Relaxed structures: Fm-3m Na2O(111) on Fd-3m Si(111)

7 cells of Na2O(111) on 7 of Si(111), with [1-32] along [2-31]; the film is strained by −0.5% and −0.5% in the plane and +0.5% along its normal. The learned potential PET-MAD placed the film on the substrate, for up to three pairs of terminations. DFT then relaxed up to 6 Å on each side of the interface, with the rest of the substrate held and the rest of the film rigid, and the same atoms of each slab alone.

The interface (7 H, 84 Na, 42 O and 112 Si atoms), relaxed in r2SCAN+rVV10:
245
Lattice="-1.9202 9.9774 0 -7.6806 -6.6516 0 0 0 57.6" pbc="T T F"
H -5.749 -3.32 6.596
H -7.669 0.006 6.596
H -3.829 0.006 6.596
H -9.589 3.332 6.596
H -5.749 3.332 6.596
H -1.909 3.332 6.596
H -3.829 6.657 6.596
Si -5.752 -3.322 8.09
Si -7.672 0.004 8.09
Si -3.832 0.004 8.09
Si -9.592 3.33 8.09
Si -5.752 3.33 8.09
Si -1.911 3.33 8.09
Si -3.832 6.655 8.09
Si -7.673 -2.215 8.846
Si -3.833 -2.215 8.846
Si -5.753 1.111 8.846
Si -1.913 1.111 8.846
Si -7.673 4.437 8.846
Si -3.833 4.437 8.846
Si -1.912 7.763 8.846
Si -7.671 -2.214 11.195
Si -3.831 -2.214 11.195
Si -5.751 1.112 11.195
Si -1.911 1.112 11.195
Si -7.671 4.438 11.195
Si -3.831 4.438 11.195
Si -1.911 7.764 11.195
Si -7.671 -4.431 11.974
Si -5.751 -1.106 11.974
Si -1.911 -1.106 11.974
Si -7.671 2.22 11.974
Si -3.831 2.22 11.974
Si -5.751 5.546 11.974
Si -1.91 5.546 11.974
Si -7.681 -4.434 14.321
Si -5.76 -1.109 14.321
Si -1.92 -1.109 14.321
Si -7.681 2.217 14.321
Si -3.84 2.217 14.321
Si -5.76 5.543 14.321
Si -1.92 5.543 14.321
Si -5.76 -3.326 15.105
Si -7.681 0 15.105
Si -3.84 0 15.105
Si 0 0 15.105
Si -5.76 3.326 15.105
Si -1.92 3.326 15.105
Si -3.84 6.652 15.105
Si -5.76 -3.326 17.457
Si -7.681 0 17.457
Si -3.84 0 17.457
Si 0 0 17.457
Si -5.76 3.326 17.457
Si -1.92 3.326 17.457
Si -3.84 6.652 17.457
Si -7.681 -2.217 18.241
Si -3.84 -2.217 18.241
Si -5.76 1.109 18.241
Si -1.92 1.109 18.241
Si -7.681 4.434 18.241
Si -3.84 4.434 18.241
Si -1.92 7.76 18.241
Si -7.681 -2.217 20.592
Si -3.84 -2.217 20.592
Si -5.76 1.109 20.592
Si -1.92 1.109 20.592
Si -7.681 4.434 20.592
Si -3.84 4.434 20.592
Si -1.92 7.76 20.592
Si -7.681 -4.434 21.376
Si -5.76 -1.109 21.376
Si -1.92 -1.109 21.376
Si -7.681 2.217 21.376
Si -3.84 2.217 21.376
Si -5.76 5.543 21.376
Si -1.92 5.543 21.376
Si -7.681 -4.434 23.728
Si -5.76 -1.109 23.728
Si -1.92 -1.109 23.728
Si -7.681 2.217 23.728
Si -3.84 2.217 23.728
Si -5.76 5.543 23.728
Si -1.92 5.543 23.728
Si -5.76 -3.326 24.512
Si -7.681 0 24.512
Si -3.84 0 24.512
Si 0 0 24.512
Si -5.76 3.326 24.512
Si -1.92 3.326 24.512
Si -3.84 6.652 24.512
Si -5.77 -3.326 26.873
Si -7.686 -0.012 26.875
Si -3.843 -0.003 26.877
Si -5.758 3.329 26.875
Si -1.93 3.328 26.876
Si -3.835 6.65 26.875
Si -1.92 9.969 26.871
Si -3.844 -2.227 27.636
Si -5.768 1.108 27.637
Si -1.916 1.104 27.639
Si -7.684 4.431 27.637
Si -7.687 -2.231 27.663
Si -3.848 4.436 27.67
Si -1.913 7.759 27.661
Si -7.761 -2.188 30.039
Si -3.853 -2.228 30.012
Si -1.889 1.107 30.018
Si -5.759 1.16 30.017
Si -7.679 4.464 30.008
Si -3.796 4.51 30.045
Si -1.894 7.714 30.032
Si -5.795 -1.085 30.533
Si -1.908 -1.135 30.608
Si -3.802 2.261 30.583
Si -7.675 -4.414 30.736
Si -7.684 2.252 30.709
Si -5.764 5.549 30.747
Si -1.923 5.57 30.957
Na -7.729 4.6 33.324
Na -5.243 -1.583 33.446
Na -1.733 -0.11 33.422
Na -8.328 0.719 33.359
Na -4.756 2.213 33.433
Na -1.193 3.687 33.356
Na -4.112 6.035 33.351
O -4.449 -3.636 34.318
O -0.338 1.597 34.295
O -6.931 2.538 34.301
O -7.459 -1.27 34.361
O -3.907 0.17 34.362
O -3.368 3.959 34.364
O -2.808 7.776 34.35
Na -6.659 -3.328 35.049
Na -9.108 2.849 35.033
Na -3.063 -1.901 35.08
Na -6.116 0.474 35.078
Na -2.54 1.926 35.081
Na -5.549 4.304 35.051
Na -1.987 5.699 35.081
Na -4.459 -3.635 36.684
Na -7.473 -1.267 36.694
Na -3.908 0.166 36.692
Na -0.337 1.587 36.677
Na -6.927 2.548 36.677
Na -3.366 3.969 36.699
Na -2.802 7.772 36.691
O -6.649 -3.325 37.483
O -3.085 -1.895 37.491
O -6.105 0.488 37.49
O -2.53 1.908 37.49
O -9.116 2.863 37.477
O -5.56 4.284 37.483
O -1.987 5.71 37.496
Na -5.279 -1.576 38.278
Na -1.712 -0.15 38.279
Na -8.294 0.802 38.279
Na -4.733 2.225 38.278
Na -1.163 3.648 38.28
Na -7.748 4.6 38.281
Na -4.183 6.028 38.28
Na -6.651 -3.318 39.87
Na -3.085 -1.893 39.87
Na -6.102 0.483 39.87
Na -2.536 1.908 39.87
Na -9.12 2.859 39.87
Na -5.553 4.284 39.87
Na -1.987 5.709 39.87
O -5.279 -1.576 40.663
O -1.713 -0.15 40.663
O -8.297 0.8 40.663
O -4.731 2.225 40.663
O -1.165 3.65 40.663
O -7.748 4.601 40.663
O -4.182 6.026 40.663
Na -4.456 -3.635 41.455
Na -7.474 -1.259 41.455
Na -3.908 0.166 41.455
Na -0.342 1.592 41.455
Na -6.925 2.542 41.455
Na -3.359 3.967 41.455
Na -2.81 7.768 41.455
Na -5.279 -1.576 43.04
Na -1.713 -0.15 43.04
Na -8.297 0.8 43.04
Na -4.731 2.225 43.04
Na -1.165 3.65 43.04
Na -7.748 4.601 43.04
Na -4.182 6.026 43.04
O -4.456 -3.635 43.832
O -7.474 -1.259 43.832
O -3.908 0.166 43.832
O -0.342 1.592 43.832
O -6.925 2.542 43.832
O -3.359 3.967 43.832
O -2.81 7.768 43.832
Na -6.651 -3.318 44.624
Na -3.085 -1.893 44.624
Na -6.102 0.483 44.624
Na -2.536 1.908 44.624
Na -9.12 2.859 44.624
Na -5.553 4.284 44.624
Na -1.987 5.709 44.624
Na -4.456 -3.635 46.209
Na -7.474 -1.259 46.209
Na -3.908 0.166 46.209
Na -0.342 1.592 46.209
Na -6.925 2.542 46.209
Na -3.359 3.967 46.209
Na -2.81 7.768 46.209
O -6.649 -3.315 46.999
O -3.083 -1.89 46.999
O -6.1 0.486 46.999
O -2.534 1.911 46.999
O -9.117 2.861 46.999
O -5.551 4.287 46.999
O -1.985 5.712 46.999
Na -5.278 -1.576 47.785
Na -1.712 -0.151 47.785
Na -8.295 0.799 47.785
Na -4.729 2.224 47.785
Na -1.163 3.65 47.785
Na -7.746 4.6 47.785
Na -4.181 6.025 47.785
Na -6.649 -3.313 49.363
Na -3.083 -1.888 49.363
Na -6.1 0.488 49.363
Na -2.534 1.913 49.363
Na -9.117 2.864 49.363
Na -5.551 4.289 49.363
Na -1.985 5.714 49.363
O -5.278 -1.571 50.173
O -1.712 -0.146 50.173
O -8.295 0.804 50.173
O -4.729 2.23 50.173
O -1.163 3.655 50.173
O -7.747 4.605 50.173
O -4.181 6.03 50.173
Na -4.452 -3.631 51.003
Na -7.47 -1.255 51.003
Na -3.904 0.17 51.003
Na -0.337 1.595 51.003
Na -6.921 2.545 51.003
Na -3.355 3.971 51.003
Na -2.806 7.772 51.003

The strained slab of Fm-3m Na2O(111) alone (84 Na and 42 O atoms), relaxed in r2SCAN+rVV10:
126
Lattice="-1.9202 9.9774 0 -7.6806 -6.6516 0 0 0 30.72" pbc="T T F"
Na -5.278 -1.576 6.597
Na -1.712 -0.151 6.597
Na -8.296 0.799 6.597
Na -4.729 2.225 6.597
Na -1.163 3.65 6.597
Na -7.747 4.6 6.597
Na -4.181 6.026 6.597
O -4.455 -3.635 7.42
O -7.473 -1.26 7.42
O -3.907 0.166 7.42
O -0.341 1.591 7.42
O -6.924 2.541 7.42
O -3.358 3.967 7.42
O -2.809 7.767 7.42
Na -6.65 -3.318 8.216
Na -3.084 -1.893 8.216
Na -6.102 0.483 8.216
Na -2.536 1.908 8.216
Na -9.119 2.858 8.216
Na -5.553 4.284 8.216
Na -1.987 5.709 8.216
Na -4.457 -3.635 9.8
Na -7.474 -1.259 9.8
Na -3.908 0.166 9.8
Na -0.342 1.591 9.8
Na -6.926 2.542 9.8
Na -3.36 3.967 9.8
Na -2.811 7.768 9.8
O -6.651 -3.318 10.601
O -3.085 -1.893 10.601
O -6.103 0.483 10.601
O -2.537 1.908 10.601
O -9.12 2.858 10.601
O -5.554 4.284 10.601
O -1.988 5.709 10.601
Na -5.28 -1.576 11.393
Na -1.714 -0.15 11.393
Na -8.297 0.8 11.393
Na -4.732 2.225 11.393
Na -1.166 3.651 11.393
Na -7.749 4.601 11.393
Na -4.183 6.026 11.393
Na -6.652 -3.318 12.976
Na -3.086 -1.892 12.976
Na -6.104 0.483 12.976
Na -2.538 1.909 12.976
Na -9.121 2.859 12.976
Na -5.555 4.284 12.976
Na -1.989 5.71 12.976
O -5.281 -1.576 13.769
O -1.715 -0.15 13.769
O -8.298 0.8 13.769
O -4.732 2.225 13.769
O -1.166 3.651 13.769
O -7.75 4.601 13.769
O -4.184 6.026 13.769
Na -4.458 -3.634 14.561
Na -7.475 -1.259 14.561
Na -3.909 0.167 14.561
Na -0.343 1.592 14.561
Na -6.927 2.542 14.561
Na -3.361 3.967 14.561
Na -2.812 7.768 14.561
Na -5.281 -1.576 16.146
Na -1.715 -0.15 16.146
Na -8.298 0.8 16.146
Na -4.732 2.225 16.146
Na -1.166 3.651 16.146
Na -7.75 4.601 16.146
Na -4.184 6.026 16.146
O -4.458 -3.634 16.938
O -7.475 -1.259 16.938
O -3.909 0.167 16.938
O -0.343 1.592 16.938
O -6.927 2.542 16.938
O -3.361 3.967 16.938
O -2.812 7.768 16.938
Na -6.652 -3.318 17.73
Na -3.086 -1.892 17.73
Na -6.104 0.483 17.73
Na -2.538 1.909 17.73
Na -9.121 2.859 17.73
Na -5.555 4.284 17.73
Na -1.989 5.71 17.73
Na -4.458 -3.634 19.315
Na -7.475 -1.259 19.315
Na -3.909 0.167 19.315
Na -0.343 1.592 19.315
Na -6.927 2.542 19.315
Na -3.361 3.967 19.315
Na -2.812 7.768 19.315
O -6.65 -3.315 20.105
O -3.084 -1.89 20.105
O -6.102 0.486 20.105
O -2.536 1.911 20.105
O -9.119 2.862 20.105
O -5.553 4.287 20.105
O -1.987 5.712 20.105
Na -5.279 -1.576 20.891
Na -1.713 -0.151 20.891
Na -8.297 0.799 20.891
Na -4.731 2.225 20.891
Na -1.165 3.65 20.891
Na -7.748 4.6 20.891
Na -4.182 6.026 20.891
Na -6.65 -3.313 22.469
Na -3.084 -1.887 22.469
Na -6.102 0.488 22.469
Na -2.536 1.914 22.469
Na -9.119 2.864 22.469
Na -5.553 4.289 22.469
Na -1.987 5.715 22.469
O -5.28 -1.571 23.279
O -1.714 -0.146 23.279
O -8.297 0.804 23.279
O -4.731 2.23 23.279
O -1.165 3.655 23.279
O -7.748 4.605 23.279
O -4.182 6.031 23.279
Na -4.454 -3.631 24.109
Na -7.471 -1.255 24.109
Na -3.905 0.17 24.109
Na -0.339 1.595 24.109
Na -6.923 2.546 24.109
Na -3.357 3.971 24.109
Na -2.808 7.772 24.109
